Relaxed surfaces of GdZrCu4Si4 (P4/mmm)

Miller indices refer to the conventional cell with roughly a = 3.9 Å, c = 10.0 Å. A slab's termination, or an adsorbate's site, needn't be the most stable one. Unless it was free, the lattice is the bulk crystal's, which may come from another functional.

A (103) slab (24 Cu, 6 Gd, 24 Si and 6 Zr atoms), relaxed in r2SCAN:
60
Lattice="3.8799 0 0 0 15.313 0 0 0 29.3132" pbc="T T F"
Si 0 2.201 7.941
Si 1.94 9.533 7.954
Cu 0 15.101 7.951
Cu 1.94 7.207 8.079
Gd 0 11.691 8.264
Si 1.94 13.949 8.472
Si 0 6.175 8.575
Zr 1.94 4.101 8.664
Cu 1.94 1.131 8.82
Cu 0 8.588 8.949
Cu 0 2.577 10.304
Cu 1.94 10.13 10.281
Si 1.94 12.503 10.391
Si 0 4.94 10.548
Gd 0 14.746 10.802
Zr 1.94 7.136 10.939
Si 1.94 1.669 11.187
Si 0 9.284 11.231
Cu 1.94 4.033 11.533
Cu 0 11.628 11.476
Cu 1.94 13.068 12.715
Cu 0 5.542 12.784
Si 1.94 0.114 12.982
Si 0 7.863 13.045
Gd 0 2.37 13.392
Zr 1.94 10.034 13.412
Si 1.94 4.646 13.783
Si 0 12.237 13.758
Cu 1.94 7.005 14.03
Cu 0 14.56 14.009
Cu 1.94 0.708 15.284
Cu 0 8.467 15.305
Si 1.94 3.068 15.53
Si 0 10.79 15.556
Gd 0 5.344 15.921
Zr 1.94 12.993 15.902
Si 1.94 7.6 16.331
Si 0 15.163 16.268
Cu 0 2.172 16.529
Cu 1.94 9.959 16.599
Cu 1.94 3.681 17.78
Cu 0 11.399 17.838
Si 1.94 6.045 18.126
Si 0 13.743 18.082
Zr 1.94 0.577 18.374
Gd 0 8.281 18.511
Si 0 2.774 18.765
Si 1.94 10.524 18.922
Cu 0 5.137 19.01
Cu 1.94 12.897 19.033
Cu 0 14.439 20.365
Cu 1.94 6.584 20.493
Zr 1.94 3.613 20.649
Si 0 1.539 20.739
Si 1.94 9.078 20.841
Gd 0 11.336 21.049
Cu 1.94 0.507 21.235
Si 0 5.513 21.372
Cu 0 7.926 21.362
Si 1.94 13.494 21.36

A (112) slab (40 Cu, 10 Gd, 40 Si and 10 Zr atoms), relaxed in r2SCAN:
100
Lattice="10.9741 0 0 0 11.3627 0 0 0 26.1314" pbc="T T F"
Si 5.485 6.289 7.519
Si 10.972 6.289 7.519
Si 5.486 0.645 7.731
Si 10.973 0.645 7.731
Gd 2.741 7.365 8.098
Gd 8.228 7.365 8.098
Cu 1.351 4.517 8.262
Cu 4.133 4.516 8.262
Cu 6.838 4.517 8.262
Cu 9.62 4.516 8.262
Cu 1.384 10.293 8.343
Cu 4.1 10.293 8.342
Cu 6.871 10.293 8.343
Cu 9.587 10.293 8.342
Zr 2.743 1.615 8.589
Zr 8.23 1.615 8.589
Si 5.485 8.409 8.589
Si 10.972 8.409 8.589
Si 0 2.676 8.722
Si 5.487 2.676 8.722
Si 2.743 4.98 10.033
Si 8.23 4.98 10.033
Si 2.743 10.741 10.149
Si 8.23 10.741 10.149
Gd -0.001 6.068 10.62
Gd 5.486 6.068 10.62
Cu 1.327 8.919 10.591
Cu 4.158 8.92 10.592
Cu 6.814 8.919 10.591
Cu 9.646 8.92 10.592
Cu 1.344 3.171 10.681
Cu 4.142 3.172 10.681
Cu 6.831 3.171 10.681
Cu 9.629 3.172 10.681
Zr 0 0.42 10.799
Zr 5.487 0.42 10.799
Si 2.743 7.101 11.113
Si 8.23 7.101 11.113
Si 2.743 1.377 11.318
Si 8.23 1.377 11.318
Si 0 3.68 12.529
Si 5.487 3.68 12.529
Si 0 9.441 12.458
Si 5.487 9.441 12.458
Cu 1.379 7.619 12.98
Cu 4.108 7.618 12.979
Cu 6.866 7.619 12.98
Cu 9.595 7.618 12.979
Gd 2.744 4.739 13.066
Gd 8.231 4.739 13.066
Zr 2.744 10.42 13.066
Zr 8.231 10.42 13.066
Cu 1.379 1.859 13.152
Cu 4.108 1.858 13.152
Cu 6.866 1.859 13.152
Cu 9.595 1.858 13.152
Si 0 5.797 13.602
Si 5.487 5.797 13.602
Si 0 0.036 13.673
Si 5.487 0.036 13.673
Si 2.744 8.1 14.813
Si 8.231 8.1 14.813
Si 2.744 2.376 15.018
Si 8.231 2.376 15.018
Zr 0 9.057 15.332
Zr 5.487 9.057 15.332
Cu 1.329 0.557 15.54
Cu 4.16 0.558 15.54
Cu 6.816 0.557 15.54
Cu 9.647 0.558 15.54
Gd 0.001 3.41 15.512
Gd 5.488 3.41 15.512
Cu 1.345 6.305 15.451
Cu 4.143 6.306 15.451
Cu 6.832 6.305 15.451
Cu 9.63 6.306 15.451
Si 2.744 10.099 15.983
Si 8.231 10.099 15.983
Si 2.744 4.497 16.098
Si 8.231 4.497 16.098
Si 0 6.802 17.41
Si 5.488 6.802 17.41
Si 0.002 1.068 17.543
Si 5.489 1.068 17.543
Zr 2.744 7.862 17.542
Zr 8.231 7.862 17.542
Cu 1.387 10.547 17.79
Cu 4.103 10.547 17.789
Cu 6.874 10.547 17.79
Cu 9.59 10.547 17.789
Cu 1.354 4.961 17.87
Cu 4.136 4.96 17.869
Cu 6.841 4.961 17.87
Cu 9.623 4.96 17.869
Gd 2.746 2.112 18.034
Gd 8.233 2.112 18.034
Si 0.001 8.832 18.401
Si 5.488 8.832 18.401
Si 0.002 3.188 18.613
Si 5.489 3.188 18.613

A (102) slab (32 Cu, 8 Gd, 32 Si and 8 Zr atoms), relaxed in r2SCAN:
80
Lattice="7.7599 0 0 -3.8799 12.6182 0 0 0 27.6724" pbc="T T F"
Gd 0 7.869 7.786
Cu 0 4.52 7.978
Cu 3.88 4.488 7.954
Si 1.953 5.766 8.238
Si 5.807 5.766 8.238
Si 3.88 2.122 8.464
Si 0 2.157 8.476
Cu 1.95 3.37 9.105
Cu 5.81 3.37 9.105
Cu -1.946 9.864 9.501
Cu 1.946 9.864 9.501
Zr 1.928 0.41 9.551
Zr 5.832 0.41 9.551
Si -2.005 7.569 9.778
Si 2.005 7.569 9.778
Si 0 10.955 9.762
Si 3.88 10.969 9.934
Gd 0 5.438 10.704
Gd 3.88 5.411 10.658
Cu 0 8.66 10.716
Cu 3.88 8.694 10.717
Cu 3.88 2.219 10.85
Cu 0 2.224 10.868
Si 1.942 3.303 11.527
Si 5.818 3.303 11.527
Si 0 12.556 11.54
Si 3.88 12.599 11.608
Cu -1.948 7.478 12.193
Cu 1.948 7.478 12.193
Cu 1.957 1.055 12.363
Cu 5.802 1.055 12.363
Zr -1.962 10.569 12.418
Zr 1.962 10.569 12.418
Si 1.935 5.213 12.951
Si 5.825 5.213 12.951
Si 0 8.523 13.051
Si 3.88 8.527 13.062
Cu 3.88 6.284 13.727
Gd 0 3.079 13.836
Gd 3.88 3.069 13.837
Cu 0 6.29 13.781
Cu 0 12.476 13.891
Cu 3.88 12.482 13.946
Si 0 10.244 14.621
Si 3.88 10.239 14.611
Si 1.945 0.935 14.722
Si 5.815 0.935 14.722
Cu 1.922 5.093 15.309
Cu 5.837 5.093 15.309
Zr -1.962 8.197 15.256
Zr 1.962 8.197 15.256
Cu -1.948 11.289 15.48
Cu 1.948 11.289 15.48
Si 1.938 2.845 16.146
Si 5.822 2.845 16.146
Si 0 6.21 16.132
Si 3.88 6.167 16.065
Cu 0 3.929 16.822
Cu 3.88 3.924 16.805
Gd 0 0.737 17.014
Gd 3.88 0.71 16.968
Cu 0 10.107 16.957
Cu 3.88 10.072 16.956
Si 3.88 7.797 17.738
Si 0 7.811 17.91
Si -2.005 11.198 17.895
Si 2.005 11.198 17.895
Zr 1.952 5.738 18.122
Zr 5.808 5.738 18.122
Cu -1.946 8.902 18.172
Cu 1.946 8.902 18.172
Cu 1.93 2.778 18.568
Cu 5.829 2.778 18.568
Si 0 4.026 19.209
Si 3.88 3.991 19.197
Si 1.927 0.382 19.435
Si 5.833 0.382 19.435
Cu 3.88 1.628 19.695
Cu 0 1.66 19.718
Gd 0 10.898 19.886

A (113) slab (40 Cu, 10 Gd, 40 Si and 10 Zr atoms), relaxed in r2SCAN:
100
Lattice="10.9741 0 0 2.7435 12.913 0 0 0 25.9501" pbc="T T F"
Si 5.45 4.981 7.782
Si 11.006 4.979 7.795
Zr 2.746 0.402 8.21
Cu 1.384 3.022 8.17
Cu 4.1 3.024 8.169
Cu 6.583 3.023 8.339
Cu 9.877 3.018 8.34
Si 5.35 0.972 8.428
Si 11.111 0.967 8.429
Gd 8.229 5.892 8.547
Gd 2.742 5.905 8.586
Si 5.494 10.708 8.966
Si 10.958 10.645 9.051
Si 5.492 6.878 9.189
Si 10.967 6.875 9.205
Cu 6.816 8.823 9.35
Cu 9.621 8.806 9.348
Cu 4.18 8.835 9.364
Cu 12.3 8.822 9.368
Si 2.742 3.179 10.027
Si 8.23 3.189 9.969
Zr 2.754 11.502 10.008
Zr 8.227 11.494 10.009
Cu 6.818 1.294 10.267
Cu 9.644 1.296 10.271
Cu 1.387 1.317 10.48
Cu 4.099 1.318 10.479
Si 10.975 12.349 10.562
Si 5.488 12.279 10.713
Gd 5.475 4.166 10.794
Gd 10.985 4.178 10.802
Cu 4.16 7.018 11.242
Cu 12.313 7.019 11.246
Si 2.75 8.909 11.16
Si 8.226 8.889 11.161
Cu 6.821 6.992 11.264
Cu 9.628 6.993 11.27
Si 8.229 5.078 11.433
Si 2.745 5.125 11.485
Zr 5.495 9.768 12.002
Zr 10.965 9.785 12.046
Si 5.501 1.482 12.27
Si 10.96 1.483 12.27
Cu 9.621 12.486 12.52
Cu 12.325 12.484 12.515
Cu 4.107 12.485 12.582
Cu 6.869 12.485 12.584
Si 2.73 10.589 12.763
Si 8.244 10.587 12.753
Gd 8.231 2.406 12.904
Gd 2.743 2.436 13.046
Si 5.474 7.167 13.197
Si 10.987 7.166 13.187
Cu 1.393 5.271 13.435
Cu 4.097 5.269 13.429
Cu 6.848 5.27 13.366
Cu 9.61 5.27 13.368
Si 5.473 3.36 13.68
Si 10.988 3.359 13.681
Zr 2.752 7.97 13.904
Zr 8.222 7.987 13.948
Si 10.973 12.63 14.465
Si 5.488 12.676 14.517
Cu 9.558 10.737 14.708
Cu 12.378 10.736 14.704
Cu 4.09 10.762 14.68
Cu 6.897 10.763 14.686
Si 10.968 8.846 14.791
Si 5.492 8.865 14.789
Gd 10.963 0.664 15.148
Gd 5.499 0.675 15.156
Si 8.23 5.476 15.237
Si 2.743 5.406 15.388
Cu 6.875 3.524 15.472
Cu 9.586 3.525 15.471
Cu 1.33 3.546 15.679
Cu 4.156 3.547 15.683
Si 8.232 1.662 15.923
Zr 5.49 6.261 15.94
Zr 10.963 6.253 15.941
Si 2.743 1.653 15.981
Cu 4.096 8.949 16.602
Cu 6.902 8.932 16.6
Cu 9.537 8.92 16.586
Cu 12.391 8.933 16.582
Si 2.75 10.88 16.745
Si 8.226 10.877 16.761
Si 2.76 7.109 16.899
Si 8.223 7.047 16.984
Gd 10.975 11.849 17.364
Gd 5.488 11.863 17.402
Si 5.624 3.87 17.522
Si 10.837 3.875 17.522
Cu 1.097 1.824 17.61
Cu 4.391 1.819 17.611
Zr 8.228 4.44 17.74
Cu 6.874 1.818 17.781
Cu 9.589 1.82 17.78
Si 8.267 12.774 18.169
Si 13.685 12.776 18.155
